Relaxed structures: amorphous Al59La26Hf10Y5 oxynitride with 23% N

A learned potential made each cell by melting and quenching, and DFT then relaxed it at 0 K.

A cell of the glass, with its volume free (Al24Hf4La11N13O44Y2), relaxed in r2SCAN+rVV10:
98
Lattice="10.9974 0 0 0 10.9974 0 0 0 10.9974" pbc="T T T"
O 5.242 6.525 0.035
N 6.282 2.671 0.068
O 4.852 0.206 0.619
Y 5.101 8.798 0.779
O 7.304 9.415 0.801
La 6.97 4.965 0.97
O 10.107 8.853 0.993
O 2.442 2.324 1.082
Al 2.372 0.583 1.225
Al 1.062 5.146 1.35
Al 10.225 10.827 1.259
Al 5.648 1.592 1.448
O 9.761 1.67 1.434
O 0.477 6.802 1.52
Al 9.679 3.44 1.628
N 2.958 5.066 1.563
O 3.337 7.915 1.656
O 0.884 10.798 1.756
Al 9.974 7.576 2.191
Al 3.175 3.344 2.268
O 4.841 2.778 2.531
N 0.007 4.285 2.549
Al 7.384 9.983 2.521
Al 3.715 6.442 2.568
N 8.389 6.741 2.631
O 9.071 10.518 2.581
O 3.223 0.032 2.701
O 6.633 0.68 2.685
O 8.298 3.623 2.807
O 5.396 5.909 2.907
N 5.833 8.915 2.858
La 1.749 8.903 3.029
Hf 6.673 7.28 3.66
O 10.566 8.272 3.706
La 8.968 1.363 3.932
O 2.503 3.279 3.92
Al 0.875 3.953 4.096
O 3.087 6.935 4.131
Y 9.202 5.258 4.171
La 4.829 10.593 4.166
O 7.777 9.536 4.54
La 5.526 3.6 4.641
O 10.934 2.543 4.857
O 7.145 5.363 4.971
O 2.635 9.847 5.049
La 1.941 1.19 5.426
O 7.464 2.382 5.447
N 0.31 5.009 5.516
Hf 9.86 8.988 5.461
Al 4.031 6.995 5.577
N 5.806 7.78 5.638
O 4.41 1.674 5.713
O 10.536 10.884 5.687
O 9.235 6.924 5.935
Al 6.907 9.185 6.041
O 4.699 5.434 6.166
Al 6.375 6.088 6.364
Al 10.937 3.454 6.454
N 0.451 8.265 6.529
Al 2.067 9.063 6.548
Al 10.975 6.468 6.573
O 6.124 10.762 6.768
O 3.264 7.831 6.916
Al 7.974 2.549 7.101
Al 5.217 1.351 7.232
O 1.183 2.458 7.251
N 8.307 9.167 7.259
O 9.414 3.508 7.382
O 2.208 10.598 7.532
O 8.517 1.04 7.891
O 6.378 2.746 7.895
Hf 8.634 7.151 8.022
Al 7.489 10.622 7.986
N 6.884 6.221 8.072
La 10.78 0.079 8.224
N 10.427 5.989 8.318
La 4.689 7.147 8.653
N 4.359 1.458 8.842
Al 2.546 10.138 9.243
Hf 10.235 4.216 9.447
O 1.013 9.337 9.373
O 10.726 2.236 9.488
Al 5.361 2.929 9.483
O 6.732 10.798 9.513
La 2.193 2.593 9.624
O 4.189 9.513 9.58
O 4.158 4.206 9.788
Al 5.04 0.12 9.87
O 2.804 6.631 9.853
O 8.891 7.822 9.857
La 0.535 7.327 10.102
O 2.275 0.378 10.438
La 8.341 1.687 10.413
O 9.561 10.696 10.491
O 0.846 4.656 10.608
Al 3.696 5.542 10.896
Al 8.747 9.151 10.904
N 8.977 4.124 10.993

A cell of the glass, with its volume free (Al24Hf4La11N13O44Y2), relaxed in r2SCAN+rVV10:
98
Lattice="10.9351 0 0 0 10.9351 0 0 0 10.9351" pbc="T T T"
O 5.111 2.3 0.144
La 9.416 7.687 0.204
O 10.328 4.057 0.271
O 3.123 6.577 0.284
N 3.236 9.337 0.264
Al 6.924 2.394 0.458
Al 2.075 7.927 0.455
Al 7.665 10.606 0.545
O 9.514 10.69 0.684
O 2.792 3.873 0.951
Al 8.968 4.633 1.3
Al 3.976 2.674 1.419
O 7.304 3.867 1.456
O 5.897 7.31 1.493
O 7.531 1.252 1.663
La 0.645 2.775 1.651
Hf 2.276 10.48 1.766
O 6.773 9.865 1.944
O 3.104 1.376 2.105
O 9.217 6.203 2.063
O 1.593 8.425 2.057
La 4.234 5.746 2.192
O 9.916 8.746 2.435
Al 9.995 10.496 2.567
N 0.636 0.437 2.653
O 4.871 3.429 2.672
O 9.68 3.63 2.682
Al 6.353 8.379 2.783
Al 6.553 3.711 3.064
Al 9.331 7.375 3.306
Hf 7.192 0.701 3.611
O 3.182 10.166 3.61
O 6.31 5.287 3.775
O 4.901 8.195 3.81
N 7.693 7.863 3.977
N 8.941 10.807 4.167
La 1.458 8.241 4.304
La 2.263 1.343 4.441
N 7.171 2.594 4.361
O 1.022 3.274 4.508
N 2.907 6.143 4.469
O 10.44 6.988 4.608
Al 7.105 6.39 4.834
Al 4.445 9.819 4.796
La 9.552 3.616 4.887
Al 4.29 7.096 5.045
Al 7.968 9.366 5.008
N 6.266 10.258 5.023
O 1.055 10.233 5.645
O 8.312 5.6 5.804
Y 1.921 4.725 5.878
O 5.7 6.53 5.96
O 3.702 8.514 6.012
N 3.775 0.309 6.219
La 6.316 3.704 6.339
O 3.67 3.397 6.396
O 8.922 8.811 6.44
Hf 10.027 6.754 6.591
La 10.087 0.199 6.695
O 10.706 4.839 6.685
Al 2.197 10.604 6.949
O 8.465 2.764 7.019
N 1.073 7.263 7.13
Al 3.984 1.886 7.237
Y 5.756 10.396 7.302
O 1.341 1.191 7.384
Al 2.791 7.899 7.472
Al 5.789 6.787 7.695
O 7.903 10.673 7.839
N 5.78 1.786 7.857
O 6.568 8.309 8.063
O 4.079 6.92 8.247
O 6.529 5.329 8.28
N 2.155 9.4 8.327
Al 8.348 8.934 8.386
O 9.471 7.387 8.501
Hf 7.899 1.638 8.604
Al 0.497 8.377 8.632
O 10.235 9.743 8.879
Al 1.509 1.878 9.04
O 3.39 1.985 8.952
O 1.303 3.635 9.024
La 9.967 4.116 8.982
N 9.916 1.583 9.093
O 4.569 10.577 9.298
Al 5.069 1.33 9.577
La 3.286 4.772 9.746
Al 2.802 10.339 9.77
O 7.49 3.255 9.882
Al 6.869 4.945 9.994
Al 10.515 0.174 10.122
O 6.877 0.8 10.273
O 0.717 7.749 10.283
O 7.742 9.136 10.264
N 1.415 0.56 10.424
La 5.229 8.216 10.511
O 8.353 5.639 10.606
O 5.318 5.252 10.687

A cell of the glass, with its volume free (Al25Hf4La10N13O44Y2), relaxed in r2SCAN+rVV10:
98
Lattice="10.9106 0 0 0 10.9106 0 0 0 10.9106" pbc="T T T"
O 0.618 5.485 0.156
Al 1.103 7.16 0.163
Al 8.889 8.012 0.2
O 2.893 2.777 0.281
Al 8.264 0.33 0.374
N 10.078 0.296 0.399
O 5.427 0.545 0.535
La 4.168 7.097 0.483
N 7.506 9.482 0.512
O 9.709 3.63 0.748
N 10.731 8.354 0.723
Al 6.131 1.996 1.198
O 4.129 4.941 1.151
La 3.182 0.667 1.397
O 7.813 1.676 1.476
O 8.477 7.031 1.721
O 2.127 7.255 1.652
O 1.051 1.864 1.879
La 1.56 4.192 2.107
Al 8.81 2.99 2.207
Hf 10.634 0.408 2.404
Al 0.851 8.283 2.425
O 5.285 2.5 2.617
O 5.167 7.349 2.599
O 7.733 4.351 2.655
Al 8.79 5.752 2.848
La 7.261 8.771 2.891
N 1.215 9.992 2.954
La 5.287 4.692 3.271
O 10.343 4.963 3.289
O 9.328 9.93 3.404
N 9.54 1.875 3.549
O 3.669 0.348 3.596
O 2.973 3.823 3.797
O 6.591 10.808 3.838
O 0.762 7.378 4.032
Al 2.514 10.154 4.172
Al 4.646 7.597 4.251
O 8.622 6.591 4.444
O 3.295 8.616 4.64
Hf 8.342 0.305 4.735
La 5.092 1.491 4.885
O 3.817 6.173 4.867
Al 2.138 6.884 5.148
O 6.173 7.768 5.059
Al 10.335 2.223 5.194
Hf 10.294 5.438 5.318
Al 2.274 3.811 5.431
O 1.129 2.477 5.519
O 6.286 4.265 5.508
La 10.688 9.107 5.521
O 2.008 10.381 5.832
O 7.286 1.648 5.869
N 1.343 5.347 5.929
N 10.088 0.511 5.964
Al 8.127 7.363 5.961
N 9.417 3.693 6.07
N 8.137 9.313 6.053
Al 7.566 3.336 6.229
O 4.792 10.376 6.345
O 3.656 3.528 6.467
O 1.792 7.914 6.612
Al 3.173 9.153 6.621
N 9.813 6.853 6.906
Hf 6.203 8.843 6.917
La 5.077 5.643 7.05
O 4.386 7.895 7.153
Y 1.109 0.856 7.276
N 7.093 7.027 7.535
Al 9.494 3.415 7.929
Al 4.724 0.126 8.019
Y 0.969 6.392 8.014
Al 3.643 2.969 8.133
O 7.65 3.369 8.089
O 3.136 10.195 8.208
La 8.876 10.759 8.156
N 5.059 1.84 8.28
O 10.165 1.887 8.391
O 2.086 2.317 8.517
Al 8.683 7.12 8.483
O 6.07 10.004 8.677
O 0.208 10.235 8.685
O 10.416 4.501 8.929
O 4.07 4.467 9.086
Al 6.551 2.371 9.186
O 9.072 8.635 9.331
N 2.148 7.584 9.658
Al 2.77 9.313 9.691
O 7.599 1.076 9.787
O 8.839 6.325 10.111
La 0.575 2.205 10.339
Al 0.123 9.846 10.465
Al 5.973 10.037 10.521
Al 9.909 5.003 10.561
O 4.35 9.266 10.588
O 5.913 3.139 10.729
Al 4.234 3.798 10.734
O 1.831 10.41 10.73

A cell of the glass, with its volume free (Al24Hf4La11N13O44Y2), relaxed in r2SCAN+rVV10:
98
Lattice="11.0401 0 0 0 11.0401 0 0 0 11.0401" pbc="T T T"
Al 2.715 0.424 0.026
O 1.72 4.745 0.006
Al 10.78 0.302 0.091
La 10.313 8.095 0.339
N 9.673 1.657 0.447
Hf 0.166 3.261 0.396
O 6.091 7.33 0.47
La 5.246 2.614 0.742
Al 4.47 6.671 0.747
O 1.527 8.24 0.815
O 7.495 3.124 1.098
La 6.687 9.572 1.099
La 7.686 5.504 1.374
N 4.669 4.957 1.46
O 10.829 10.287 1.474
O 5.423 0.344 1.59
O 2.691 0.067 1.734
Al 8.913 2.428 1.889
O 2.045 3.016 1.953
N 10.079 3.939 2.149
Hf 2.677 4.881 2.076
N 9.413 6.989 2.334
O 3.821 7.18 2.326
Al 2.186 1.44 2.679
Al 10.518 5.609 2.943
La 2.173 8.837 2.924
O 1.219 5.998 2.956
Al 10.378 11.02 2.977
O 9.125 1.229 3.186
O 7.63 9.47 3.245
Al 4.822 0.307 3.28
Al 4.906 6.04 3.323
O 6.665 5.595 3.446
O 0.708 1.033 3.501
Al 8.89 8.229 3.611
O 4.311 9.706 3.693
O 3.568 1.533 3.778
O 10.198 9.456 3.833
O 3.671 4.876 4.001
N 6.188 1.01 4.286
La 10.464 2.837 4.61
Al 7.214 10.624 4.62
O 10.405 5.256 4.719
O 5.348 7.169 4.686
O 1.573 9.95 5.004
La 5.374 2.924 5.087
Al 6.845 6.362 5.176
Al 4.675 8.753 5.166
N 8.465 7.45 5.288
O 2.999 7.722 5.384
O 1.53 3.252 5.525
O 6.268 9.46 5.639
La 1.974 5.513 5.685
La 2.179 1.053 5.846
O 6.836 4.722 5.876
Al 9.756 6.323 5.944
Y 10.594 9.734 5.93
O 8.446 10.622 5.975
O 10.733 0.878 6.146
O 8.608 2.61 6.19
Al 2.397 9.057 6.311
O 0.134 7.158 6.524
O 3.925 9.866 6.574
Al 9.101 1.058 6.859
Al 8.024 4.069 6.935
Hf 7.538 8.699 6.946
O 6.481 7.064 7.164
O 9.277 5.313 7.313
N 4.761 2.256 7.4
N 1.18 9.358 7.563
O 9.486 8.758 8.016
O 2.048 1.072 8.143
O 2.289 5.03 8.132
Al 0.147 7.998 8.082
La 4.864 0.004 8.478
N 8.955 0.819 8.619
O 7.021 9.697 8.622
Al 5.907 2.992 8.68
N 7.495 3.946 8.675
Y 2.977 2.998 8.765
Al 1.411 10.602 8.836
Al 9.015 5.052 9.11
La 5.938 6.216 9.201
Al 8.811 10.118 9.178
O 0.888 7.233 9.488
O 4.85 4.093 9.579
Al 2.123 5.856 9.678
O 6.449 1.712 9.819
O 10.916 10.25 9.761
Hf 8.506 2.287 9.9
N 10.07 3.846 9.905
N 2.853 10.057 9.907
O 8.387 6.346 10.1
N 3.572 6.926 10.197
O 3.782 1.594 10.323
Al 2.441 8.359 10.379
O 1.171 1.379 10.918
O 8.575 9.634 10.865

A cell of the glass, with its volume free (Al25Hf5La11N14O46Y2), relaxed in r2SCAN+rVV10:
103
Lattice="10.998 0 0 0 10.998 0 0 0 10.998" pbc="T T T"
O 7.374 5.218 0.134
Al 10.825 6.155 0.084
O 2.565 0.916 0.318
N 5.99 7.99 0.472
La 3.828 2.968 0.559
Al 8.517 3.941 0.571
Hf 7.934 7.098 0.637
N 5.852 0.967 0.662
O 10.207 4.561 0.661
O 8.593 9.191 0.707
Al 1.54 8.515 0.808
O 0.189 9.673 0.859
Al 0.785 3.665 1.028
N 3.86 6.301 1.113
Al 9.415 1.441 1.438
N 0.857 6.895 1.371
O 0.068 2.109 1.521
Y 6.506 9.929 1.573
O 2.791 9.402 1.685
N 8.207 2.747 1.907
Al 5.212 7.184 1.952
Al 6.501 1.978 2.132
Al 2.349 6.012 2.094
Al 9.745 9.376 2.119
N 2.052 4.203 2.206
N 9.058 6.764 2.332
La 1.43 0.26 2.448
O 9.658 0.149 2.619
O 5.495 3.349 2.637
O 6.485 6.219 2.772
Al 10.798 6.953 2.968
O 7.955 9.109 3.149
O 3.247 1.415 3.22
Al 3.267 8.74 3.229
O 6.534 0.599 3.339
N 5.071 8.568 3.3
Al 5.924 4.734 3.646
Al 7.835 7.351 3.572
N 10.774 8.767 3.576
N 2.316 7.255 3.725
La 9.412 3.805 3.985
O 0.001 5.638 4.133
La 2.656 3.379 4.254
O 4.413 5.173 4.414
O 2.547 9.947 4.356
Y 8.396 10.918 4.428
La 4.611 0.366 4.679
Al 3.235 6.346 4.946
O 0.329 2.928 5.006
O 7.145 4.484 4.952
Al 5.66 8.065 4.989
Hf 1.022 8.658 5.11
O 8.321 1.987 5.175
N 7.257 7.285 5.306
O 2.226 5.249 5.852
Al 0.387 5.466 5.899
N 4.902 2.458 6.036
O 4.334 7.258 6.038
O 5.485 9.48 6.103
O 9.516 5.029 6.154
Al 7.843 5.793 6.233
Hf 6.916 2.678 6.432
O 0.415 10.208 6.441
O 8.607 10.269 6.445
O 0.435 7.193 6.454
O 2.044 1.498 6.572
Al 0.524 2.493 6.682
O 2.51 9.043 6.919
Al 4.193 8.743 7.106
Al 3.673 1.956 7.316
La 4.528 5.002 7.323
Al 2.041 10.774 7.251
Al 9.99 10.799 7.348
O 0.613 4.115 7.504
O 7.047 4.407 7.581
O 10.479 1.472 7.666
O 3.821 0.245 7.778
O 8.259 6.705 7.774
La 7.355 8.801 7.776
O 7.051 1.501 7.965
O 3.168 3.361 8.21
La 9.548 4.978 8.551
La 0.779 8.185 8.589
O 4.791 8.508 8.707
O 9.802 9.74 8.807
O 3.03 5.918 8.877
O 1.571 10.554 8.937
Al 1.826 4.526 8.962
O 5.618 5.822 9.257
O 0.556 5.885 9.476
Al 6.663 4.446 9.588
O 7.205 10.326 9.665
O 5.638 3.074 9.919
O 8.237 3.377 9.861
La 0.514 1.316 10.017
Hf 7.132 1.452 9.977
La 3.808 10.434 10.128
Hf 4.267 6.984 10.196
O 9.453 6.977 10.334
O 2.494 8.327 10.302
Al 8.887 10.191 10.27
N 1.543 3.427 10.398
N 9.115 0.919 10.735

A cell of the glass, with its volume free (Al24Hf4La11N13O44Y2), relaxed in r2SCAN+rVV10:
98
Lattice="10.9692 0 0 0 10.9692 0 0 0 10.9692" pbc="T T T"
La 8.343 6.147 0.144
O 6.928 8.265 0.329
O 1.705 10.634 0.377
O 7.203 10.823 0.425
Hf 5.592 3.99 0.597
N 3.392 8.106 0.647
Al 1.721 8.809 0.573
O 9.657 9.257 0.674
Y 0.745 1.743 1.03
Y 3.827 0.021 1.486
N 5.615 1.976 1.451
Al 0.248 6.35 1.659
N 7.428 4.48 1.795
O 1.649 5.273 1.752
N 4.729 5.312 1.864
Hf 3.201 6.604 1.995
O 1.042 7.92 2.005
Al 6.816 8.835 2.014
O 10.319 0.541 2.277
La 7.671 1.164 2.338
Al 9.793 9.824 2.3
O 9.796 5.859 2.488
O 5.298 9.575 2.459
O 2.561 1.689 2.572
Al 6.35 5.689 2.676
O 7.047 7.274 2.843
O 10.266 3.139 2.942
O 8.122 9.685 2.865
Al 8.834 4.32 3.08
N 2.751 10.047 3.439
Al 10.404 1.56 3.723
La 4.773 2.783 3.728
Al 4.301 9.062 3.833
O 10.535 9.266 3.837
N 3.481 7.359 3.877
Al 2.343 0.747 4.134
O 7.615 3.139 4.073
Hf 1.444 8.569 4.12
O 6.304 0.763 4.276
La 0.986 4.434 4.432
O 5.933 5.309 4.359
La 8.967 7.469 4.417
O 3.27 4.486 4.487
O 9.038 1.16 4.633
O 0.765 1.246 4.747
Al 4.276 5.887 4.719
O 8.822 5.123 4.766
O 0.67 6.796 4.774
Al 7.453 1.778 5.315
Al 7.13 4.395 5.374
N 3.554 1.04 5.463
N 5.103 9.22 5.484
Al 6.146 10.677 5.717
N 5.995 2.934 6.024
O 1.71 9.227 6.07
O 4.47 6.307 6.394
La 9.946 10.766 6.411
O 8.895 8.589 6.47
N 7.675 0.391 6.56
O 0.887 4.621 6.58
Al 4.608 1.912 6.67
Al 5.126 7.911 6.748
Hf 3.337 10.287 6.785
O 7.421 5.08 6.964
La 2.055 6.789 7.044
O 5.261 0.319 7.342
La 9.674 4.938 7.512
O 6.434 7.708 7.844
O 3.833 8.541 7.817
O 3.87 2.695 8.009
Al 8.004 8.463 8.007
O 9.709 2.519 8.077
La 5.462 4.513 8.136
Al 6.915 0.552 8.196
O 0.367 6.426 8.44
O 2.656 0.105 8.488
O 10.922 0.089 8.666
O 7.546 10.006 8.916
O 3.41 5.931 8.953
Al 10.895 1.785 9.161
N 6.908 1.995 9.398
N 8.971 7.893 9.409
Al 3.334 1.882 9.492
Al 1.37 10.464 9.506
Al 8.591 2.719 9.567
O 8.797 4.452 9.645
Al 10.713 7.567 9.62
O 1.089 8.722 9.843
N 1.522 2.278 9.939
La 4.929 7.648 9.901
La 1.931 4.753 10.065
O 6.126 5.457 10.212
O 4.388 0.646 10.364
O 3.977 3.451 10.437
Al 8.201 9.392 10.541
O 9.844 1.977 10.646
Al 6.059 1.109 10.782
O 10.902 6.397 10.946
